Relaxed structures: R-3m RbErS2(10-14) on R-3m Ba3As2O8(01-12)

4 cells of RbErS2(10-14) on 3 of Ba3As2O8(01-12), with [1-210] along [01-1-1]; the film is strained by −2.4% and −3.1% in the plane and +1.3% along its normal. The learned potential PET-MAD placed the film on the substrate, for up to three pairs of terminations. DFT then relaxed up to 6 Å on each side of the interface, with the rest of the substrate held and the rest of the film rigid, and the same atoms of each slab alone.

The interface (24 As, 36 Ba, 28 Er, 96 O, 28 Rb and 56 S atoms), relaxed in r2SCAN+rVV10:
268
Lattice="0 7.8091 0 -17.2556 0 0 0 0 53.76" pbc="T T F"
O -11.507 6.041 7.416
O -5.755 6.041 7.416
O -0.003 6.041 7.416
Ba -14.382 5.348 7.935
Ba -8.63 5.348 7.935
Ba -2.878 5.348 7.935
O -11.512 1.013 8.198
O -5.761 1.013 8.198
O -0.009 1.013 8.198
As -11.508 7.21 8.634
As -5.756 7.21 8.634
As -0.004 7.21 8.634
O -15.809 3.78 9.498
O -12.952 3.78 9.499
O -10.057 3.78 9.498
O -7.2 3.78 9.499
O -4.305 3.78 9.498
O -1.448 3.78 9.499
O -15.849 6.942 9.611
O -12.913 6.939 9.616
O -10.097 6.942 9.611
O -7.161 6.939 9.616
O -4.345 6.942 9.611
O -1.409 6.939 9.616
Ba -14.378 1.481 9.656
Ba -8.626 1.481 9.656
Ba -2.874 1.481 9.656
As -11.504 3.589 10.367
As -5.752 3.589 10.367
As 0 3.589 10.367
O -17.254 2.083 11.142
O -11.502 2.083 11.142
O -5.75 2.083 11.142
Ba -14.378 5.319 11.482
Ba -8.627 5.319 11.482
Ba -2.875 5.319 11.482
O -11.506 4.791 11.585
O -5.754 4.791 11.585
O -0.002 4.791 11.585
O -14.38 0.257 12.031
O -8.628 0.257 12.031
O -2.876 0.257 12.031
Ba -11.503 7.519 12.164
Ba -5.751 7.519 12.164
Ba 0.001 7.519 12.164
O -14.379 2.972 12.522
O -8.627 2.972 12.522
O -2.875 2.972 12.522
As -14.38 1.452 13.243
As -8.628 1.452 13.243
As -2.876 1.452 13.243
O -15.768 5.877 13.948
O -12.992 5.877 13.948
O -10.016 5.877 13.948
O -7.24 5.877 13.948
O -4.264 5.877 13.948
O -1.488 5.877 13.948
Ba -11.504 3.573 14.081
Ba -5.752 3.573 14.081
Ba 0 3.573 14.081
O -15.768 1.268 14.215
O -12.992 1.268 14.215
O -10.016 1.268 14.215
O -7.24 1.268 14.215
O -4.264 1.268 14.215
O -1.488 1.268 14.215
As -14.38 5.693 14.92
As -8.628 5.693 14.92
As -2.876 5.693 14.92
O -14.38 4.159 15.64
O -8.628 4.159 15.64
O -2.876 4.159 15.64
Ba -11.504 7.438 15.934
Ba -5.752 7.438 15.934
Ba 0 7.438 15.934
O -14.38 6.899 16.124
O -8.628 6.899 16.124
O -2.876 6.899 16.124
O -11.504 2.364 16.547
O -5.752 2.364 16.547
O 0 2.364 16.547
Ba -14.38 1.825 16.737
Ba -8.628 1.825 16.737
Ba -2.876 1.825 16.737
O -11.504 5.104 17.031
O -5.752 5.104 17.031
O 0 5.104 17.031
As -11.504 3.571 17.752
As -5.752 3.571 17.752
As 0 3.571 17.752
O -15.867 0.186 18.456
O -12.892 0.186 18.456
O -10.116 0.186 18.456
O -7.14 0.186 18.456
O -4.364 0.186 18.456
O -1.388 0.186 18.456
Ba -14.38 5.691 18.59
Ba -8.628 5.691 18.59
Ba -2.876 5.691 18.59
O -15.867 3.387 18.723
O -12.892 3.387 18.723
O -10.116 3.387 18.723
O -7.14 3.387 18.723
O -4.364 3.387 18.723
O -1.388 3.387 18.723
As -11.504 0.002 19.428
As -5.752 0.002 19.428
As 0 0.002 19.428
O -5.751 6.29 20.143
O -17.225 6.295 20.155
O -11.504 6.292 20.151
Ba -14.387 1.719 20.5
Ba -8.622 1.744 20.468
Ba -2.893 1.712 20.541
O -5.718 1.201 20.624
O -0.027 1.196 20.638
O -11.526 1.193 20.651
O -8.682 4.473 21.044
O -2.861 4.413 21.083
O -14.312 4.453 21.071
Ba -11.515 3.95 21.207
Ba -5.752 3.938 21.202
Ba -17.197 3.953 21.201
O -8.594 7.191 21.498
O -14.323 7.15 21.611
O -2.874 7.159 21.561
As -8.621 5.679 22.247
As -14.345 5.609 22.335
As -2.875 5.63 22.282
O -15.778 2.293 22.817
O -7.201 2.343 22.773
Ba -17.106 7.7 22.98
Ba -11.624 7.75 23.022
Ba -5.805 7.743 22.986
O -4.312 5.443 23.149
O -1.432 5.429 23.138
O -10.057 5.513 23.131
O -7.188 5.458 23.113
O -9.928 2.1 23.154
O -4.291 2.17 23.194
O -15.809 5.396 23.153
O -12.913 5.406 23.216
O -13.041 2.259 23.357
O -1.592 1.906 23.592
As -8.401 2.013 23.942
As -14.6 2.046 24.057
As -3.097 1.895 24.371
O -14.791 0.43 24.497
O -8.032 0.484 24.514
Ba -11.15 3.869 24.784
Ba -0.256 3.861 24.85
Ba -5.748 4.035 24.835
O -8.339 3.239 25.097
O -3.458 0.441 25.167
O -14.958 3.113 25.301
O -3.192 3.254 25.409
Rb -15.955 7.617 26.933
Rb -7.659 7.62 27.119
S -1.359 5.655 27.195
S -10.35 1.744 27.287
Er -3.19 7.661 27.342
S -1.263 1.723 27.435
S -10.273 5.571 27.363
Er -3.105 3.645 27.638
S -5.055 5.602 27.668
Rb -7.752 3.607 27.82
S -5.085 1.781 27.855
Rb -16.042 3.637 27.896
Er -11.893 7.564 28.05
S -13.707 5.622 28.114
S -13.707 1.676 28.188
Er -11.943 3.641 28.209
S -3.186 7.568 30.252
S -3.144 3.688 30.398
Rb -0.673 5.673 30.5
Er -4.961 1.709 30.617
Er -4.967 5.639 30.626
S -11.763 7.558 30.628
Rb -9.235 1.686 30.729
Rb -0.701 1.668 30.668
S -11.772 3.661 30.721
Rb -9.233 5.636 30.727
Er -13.681 1.683 30.843
Er -13.683 5.635 30.832
S -15.465 3.664 31.05
S -6.792 3.673 30.982
S -15.467 7.562 31.039
S -6.792 7.571 30.957
S -13.479 1.729 33.478
S -4.851 1.729 33.478
S -13.479 5.634 33.478
S -4.851 5.634 33.478
Rb -11.022 3.649 33.745
Rb -2.395 3.649 33.745
Er -15.334 3.653 33.742
Er -6.706 3.653 33.742
Er -15.334 7.558 33.742
Rb -11.022 7.554 33.745
Er -6.706 7.558 33.742
Rb -2.395 7.554 33.745
S -17.193 1.665 34.01
S -8.565 1.665 34.01
S -17.193 5.57 34.01
S -8.565 5.57 34.01
S -15.221 3.682 36.478
S -6.593 3.682 36.478
S -15.221 7.586 36.478
S -6.593 7.586 36.478
Er -17.076 1.701 36.743
Rb -12.764 1.697 36.745
Er -8.448 1.701 36.743
Rb -4.137 1.697 36.745
Er -17.076 5.605 36.743
Rb -12.764 5.601 36.745
Er -8.448 5.605 36.743
Rb -4.137 5.601 36.745
S -10.307 3.618 37.01
S -1.679 3.618 37.01
S -10.307 7.522 37.01
S -1.679 7.522 37.01
S -16.963 1.729 39.479
S -8.335 1.729 39.479
S -16.963 5.634 39.479
S -8.335 5.634 39.479
Rb -14.507 3.649 39.746
Rb -5.879 3.649 39.746
Er -10.191 3.653 39.743
Er -1.563 3.653 39.743
Rb -14.507 7.554 39.746
Er -10.191 7.558 39.743
Rb -5.879 7.554 39.746
Er -1.563 7.558 39.743
S -12.049 1.665 40.011
S -3.421 1.665 40.011
S -12.049 5.57 40.011
S -3.421 5.57 40.011
S -10.096 3.636 42.532
S -1.469 3.636 42.532
S -10.096 7.54 42.532
S -1.469 7.54 42.532
Rb -16.306 1.685 42.832
Er -11.916 1.684 42.783
Rb -7.678 1.685 42.832
Er -3.288 1.684 42.783
Rb -16.306 5.59 42.832
Er -11.916 5.589 42.783
Rb -7.678 5.59 42.832
Er -3.288 5.589 42.783
S -13.815 3.635 42.931
S -5.187 3.635 42.931
S -13.815 7.54 42.931
S -5.187 7.54 42.931
S -11.938 1.682 45.564
S -3.31 1.682 45.564
Er -13.841 3.633 45.581
Er -5.214 3.633 45.581
S -11.938 5.586 45.564
S -3.31 5.586 45.564
Er -13.841 7.538 45.581
Er -5.214 7.538 45.581
S -15.561 1.681 46.081
S -6.934 1.681 46.081
S -15.561 5.586 46.081
S -6.934 5.586 46.081
Rb -9.471 3.635 46.224
Rb -0.843 3.635 46.224
Rb -9.471 7.539 46.224
Rb -0.843 7.539 46.224

The strained slab of R-3m RbErS2(10-14) alone (28 Er, 28 Rb and 56 S atoms), relaxed in r2SCAN+rVV10:
112
Lattice="0 7.8091 0 -17.2556 0 0 0 0 32" pbc="T T F"
Rb -7.501 3.65 6.596
Rb -16.128 3.65 6.589
Rb -16.128 7.554 6.587
Rb -7.5 7.555 6.582
S -10.073 1.697 6.74
S -1.445 1.698 6.739
S -10.073 5.602 6.74
S -1.445 5.602 6.74
S -13.644 1.698 7.262
S -5.016 1.697 7.262
Er -11.77 3.65 7.256
Er -3.143 3.65 7.256
S -13.643 5.602 7.262
S -5.016 5.603 7.262
Er -11.77 7.554 7.256
Er -3.142 7.554 7.256
S -11.793 3.65 9.856
S -3.165 3.649 9.855
S -11.793 7.554 9.856
S -3.165 7.554 9.856
Er -13.669 1.697 10.011
Rb -9.274 1.696 9.967
Er -5.041 1.697 10.011
Rb -0.646 1.696 9.966
Er -13.669 5.602 10.011
Rb -9.274 5.601 9.967
Er -5.041 5.602 10.011
Rb -0.647 5.6 9.967
S -15.463 3.648 10.256
S -6.836 3.648 10.256
S -15.463 7.553 10.256
S -6.835 7.553 10.256
S -13.523 1.712 12.746
S -4.895 1.712 12.746
S -13.523 5.617 12.746
S -4.895 5.617 12.746
Er -15.378 3.636 13.01
Rb -11.067 3.632 13.013
Er -6.75 3.636 13.01
Rb -2.439 3.632 13.013
Er -15.378 7.54 13.01
Rb -11.067 7.536 13.013
Er -6.75 7.54 13.01
Rb -2.439 7.536 13.013
S -17.237 1.648 13.278
S -8.609 1.648 13.278
S -17.237 5.553 13.278
S -8.609 5.553 13.278
S -15.265 3.664 15.746
S -6.637 3.664 15.746
S -15.265 7.569 15.746
S -6.637 7.569 15.746
Er -17.12 1.683 16.011
Rb -12.809 1.679 16.013
Er -8.493 1.683 16.011
Rb -4.181 1.679 16.013
Er -17.12 5.588 16.011
Rb -12.809 5.584 16.013
Er -8.493 5.588 16.011
Rb -4.181 5.584 16.013
S -10.351 3.6 16.279
S -1.723 3.6 16.279
S -10.351 7.505 16.279
S -1.723 7.505 16.279
S -17.007 1.712 18.747
S -8.379 1.712 18.747
S -17.007 5.617 18.747
S -8.379 5.617 18.747
Rb -14.551 3.632 19.014
Er -10.235 3.636 19.012
Rb -5.923 3.632 19.014
Er -1.607 3.636 19.012
Rb -14.551 7.536 19.014
Er -10.235 7.54 19.012
Rb -5.923 7.536 19.014
Er -1.607 7.54 19.012
S -12.093 1.648 19.279
S -3.466 1.648 19.279
S -12.093 5.553 19.279
S -3.466 5.553 19.279
S -10.141 3.618 21.8
S -1.513 3.618 21.8
S -10.141 7.523 21.8
S -1.513 7.523 21.8
Rb -16.35 1.668 22.101
Er -11.96 1.667 22.051
Rb -7.722 1.668 22.101
Er -3.332 1.667 22.051
Rb -16.35 5.572 22.101
Er -11.96 5.571 22.051
Rb -7.722 5.572 22.101
Er -3.332 5.571 22.051
S -13.859 3.618 22.2
S -5.231 3.618 22.2
S -13.859 7.522 22.2
S -5.231 7.522 22.2
S -11.982 1.664 24.832
S -3.355 1.664 24.832
Er -13.886 3.616 24.849
Er -5.258 3.616 24.849
S -11.982 5.569 24.832
S -3.355 5.569 24.832
Er -13.886 7.52 24.849
Er -5.258 7.52 24.849
S -15.605 1.664 25.349
S -6.978 1.664 25.349
S -15.605 5.569 25.349
S -6.978 5.569 25.349
Rb -9.515 3.617 25.492
Rb -0.887 3.617 25.492
Rb -9.515 7.522 25.492
Rb -0.887 7.522 25.492
